Cubic Y3TlZnP4 from first principles

The formula and the starting structure were drawn at random, so another structure may well be more stable.

Structure relaxed by PBE in our DFT code. Also run on that structure: the hybrid HSE06@PBE (GPAW). Relaxed separately: the machine-learned potential PET-OMAD-S and r2SCAN (our DFT code).

Computing times, on virtual CPUs of a shared Intel Xeon (Granite Rapids) server
Method | k-points | One run
PBE (our DFT code) | 4×4×4 | 36 s on 1 CPU
r2SCAN (our DFT code) | 4×4×4 | 25 s on 1 CPU
HSE06@PBE (GPAW) | 2×2×2 | not given
PET-OMAD-S | n/a | under 1 s on 1 CPU
One run is the wall time to compute the 9-atom cell from scratch, at fixed geometry with those k-points, plus any analysis of its bands, orbitals and charges, which differs between methods.

Spin-orbit coupling is left out of the properties listed below, though the crystal holds Tl. The formation energy's elemental references include orthorhombic P.

The crystal is cubic (P-43m). Its primitive cell in JSON:
{"lattice_angstrom": [[6.4877, 0.0, 0.0], [0.0, 6.4877, 0.0], [0.0, 0.0, 6.4877]], "species": ["P", "P", "P", "P", "Zn", "Y", "Y", "Y", "Tl"], "fractional": [[0.7779, 0.7779, 0.2221], [0.2221, 0.2221, 0.2221], [0.7779, 0.2221, 0.7779], [0.2221, 0.7779, 0.7779], [0.0, 0.0, 0.0], [0.5, 0.0, 0.0], [0.0, 0.5, 0.0], [0.0, 0.0, 0.5], [0.5, 0.5, 0.5]]}

Tl has 4 P at 3.12 Å.

At 0 K, PBE finds no imaginary vibration at the zone centre.

Property | PBE | HSE06@PBE | PET-OMAD-S | r2SCAN
Band gap (eV) | 1.06 | 1.47 | n/a | 1.21
Formation energy (eV/atom) | −0.826 | n/a | −0.757 | −0.958
Volume per atom (Å³) | 30.34 | n/a | 28.99 | 30.19
Mean static permittivity | 12.2 | n/a | n/a | 11.5
Bulk modulus (GPa) | 40 | n/a | 43 | 42
Harmonic-mean electron mass (m_e) | 0.678 | n/a | n/a | 0.635

In PBE the gap is indirect; the valence edge is mainly P p and Y d; the conduction edge is mainly Y d.